Relaxed structures from a DFT study of gaseous SnMe3(dmae); name: (2-dimethylaminoethoxo)trimethyltin

They can include metastable forms and fragments. An ion may have rearranged or come apart. Learned potentials proposed many of the starting structures.

The neutral form of SnMe3(dmae) (7 C, 19 H, 1 N, 1 O and 1 Sn atoms, singlet), relaxed in ωB97X-D3(BJ):
29
pbc="F F F"
Sn -1.182 -0.697 -0.724
C 0.402 -1.954 -1.388
H 0.975 -2.36 -0.543
H -0.011 -2.788 -1.975
H 1.082 -1.381 -2.035
C -1.774 -0.898 1.312
H -0.97 -1.324 1.926
H -2.057 0.08 1.727
H -2.653 -1.558 1.368
C -2.876 -1.073 -1.965
H -3.72 -0.435 -1.665
H -2.631 -0.851 -3.014
H -3.19 -2.127 -1.895
O -0.917 1.2 -1.253
C -0.207 2.143 -0.503
C 1.215 1.694 -0.188
N 1.234 0.513 0.678
C 2.507 -0.189 0.589
C 0.963 0.865 2.067
H -0.739 2.397 0.437
H -0.148 3.08 -1.088
H 1.697 1.425 -1.142
H 1.799 2.529 0.257
H 3.353 0.431 0.954
H 2.712 -0.473 -0.453
H 2.471 -1.108 1.195
H 0.93 -0.045 2.683
H -0.008 1.368 2.158
H 1.743 1.538 2.48

The cation of SnMe3(dmae) (7 C, 19 H, 1 N, 1 O and 1 Sn atoms, charge +1, doublet), relaxed in ωB97X-D3(BJ):
29
pbc="F F F"
Sn -1.318 -1.616 -0.504
C -0.005 -3.228 -0.906
H 0.666 -3.399 -0.052
H -0.586 -4.147 -1.077
H 0.597 -3.037 -1.807
C -2.504 -1.787 1.233
H -1.886 -2.091 2.089
H -2.988 -0.826 1.458
H -3.289 -2.544 1.085
C -2.267 -0.808 -2.215
H -2.805 0.115 -1.956
H -1.527 -0.586 -2.998
H -2.991 -1.529 -2.623
O -0.051 -0.124 0.08
C 1.007 0.256 -0.715
C 2.131 0.897 0.168
N 1.584 1.998 0.904
C 0.971 1.728 2.179
C 1.345 3.265 0.252
H 0.717 0.998 -1.487
H 1.509 -0.586 -1.234
H 2.501 0.143 0.875
H 2.944 1.256 -0.481
H 1.7 1.24 2.843
H 0.156 1.001 1.975
H 0.583 2.65 2.628
H 0.271 3.333 -0.001
H 1.947 3.344 -0.66
H 1.587 4.084 0.946

The anion of SnMe3(dmae) (7 C, 19 H, 1 N, 1 O and 1 Sn atoms, charge -1, doublet), relaxed in ωB97X-D3(BJ):
29
pbc="F F F"
Sn -1.588 -1.375 -1.128
C -0.573 -3.071 -2.031
H 0.459 -3.123 -1.651
H -1.102 -4.006 -1.776
H -0.542 -2.983 -3.13
C -2.074 -2.087 0.877
H -1.152 -2.178 1.474
H -2.767 -1.407 1.401
H -2.555 -3.079 0.809
C -3.63 -1.798 -2.045
H -4.398 -1.146 -1.596
H -3.609 -1.63 -3.135
H -3.882 -2.855 -1.842
O 0.34 -0.579 -0.521
C 0.34 0.549 0.282
C 1.774 1.071 0.426
N 1.954 2.124 1.431
C 3.359 2.426 1.616
C 1.211 3.328 1.11
H -0.048 0.353 1.311
H -0.306 1.355 -0.138
H 2.401 0.213 0.719
H 2.135 1.41 -0.572
H 3.839 2.831 0.694
H 3.904 1.513 1.904
H 3.486 3.171 2.419
H 1.379 4.089 1.891
H 0.134 3.116 1.069
H 1.512 3.767 0.13

The neutral form of SnMe2(dmae) (6 C, 16 H, 1 N, 1 O and 1 Sn atoms, doublet), relaxed in ωB97X-D3(BJ):
25
pbc="F F F"
Sn 0.895 1.224 -0.079
C -0.526 1.974 1.366
H -0.505 1.424 2.317
H -0.296 3.032 1.568
H -1.541 1.915 0.942
C 1.827 2.947 -1.015
H 1.021 3.595 -1.392
H 2.46 2.631 -1.855
H 2.437 3.499 -0.285
O -0.251 0.766 -1.667
C -1.194 -0.257 -1.564
C -0.56 -1.547 -1.045
N 0.033 -1.335 0.279
C 1.154 -2.227 0.547
C -0.957 -1.402 1.348
H -2.043 0.032 -0.909
H -1.625 -0.461 -2.562
H -1.295 -2.378 -1.026
H 0.248 -1.826 -1.737
H 0.841 -3.29 0.574
H 1.605 -1.972 1.518
H 1.922 -2.103 -0.23
H -0.492 -1.114 2.303
H -1.781 -0.705 1.149
H -1.376 -2.423 1.453

The cation of SnMe2(dmae) (6 C, 16 H, 1 N, 1 O and 1 Sn atoms, charge +1, singlet), relaxed in ωB97X-D3(BJ):
25
pbc="F F F"
Sn 0.104 1.311 -0.109
C -0.851 2.136 1.57
H -0.299 1.895 2.49
H -0.879 3.229 1.455
H -1.88 1.76 1.639
C 2.023 1.831 -0.78
H 2.027 2.898 -1.046
H 2.273 1.244 -1.674
H 2.773 1.663 0.006
O -1.103 0.973 -1.61
C -1.563 -0.365 -1.659
C -0.467 -1.321 -1.189
N 0.067 -0.885 0.142
C 1.411 -1.459 0.393
C -0.859 -1.265 1.238
H -2.482 -0.489 -1.057
H -1.822 -0.617 -2.7
H -0.821 -2.362 -1.118
H 0.372 -1.284 -1.9
H 1.356 -2.558 0.407
H 1.786 -1.107 1.364
H 2.103 -1.144 -0.4
H -0.481 -0.876 2.192
H -1.856 -0.847 1.051
H -0.934 -2.362 1.298

The anion of SnMe2(dmae) (6 C, 16 H, 1 N, 1 O and 1 Sn atoms, charge -1, singlet), relaxed in ωB97X-D3(BJ):
25
pbc="F F F"
Sn 1.893 1.832 1.346
C 2.685 2.594 -0.57
H 2.361 1.918 -1.38
H 3.791 2.613 -0.548
H 2.328 3.613 -0.797
C 2.853 -0.16 1.098
H 2.831 -0.465 0.036
H 2.335 -0.931 1.695
H 3.908 -0.13 1.429
O 0.122 1.217 0.411
C -0.859 0.651 1.211
C -1.986 0.016 0.39
N -1.685 -1.315 -0.142
C -0.547 -1.322 -1.052
C -2.851 -1.89 -0.776
H -0.463 -0.141 1.889
H -1.334 1.409 1.879
H -2.253 0.724 -0.428
H -2.876 -0.095 1.036
H -0.748 -0.738 -1.978
H -0.319 -2.363 -1.338
H 0.327 -0.871 -0.568
H -2.628 -2.915 -1.119
H -3.196 -1.305 -1.662
H -3.689 -1.944 -0.061
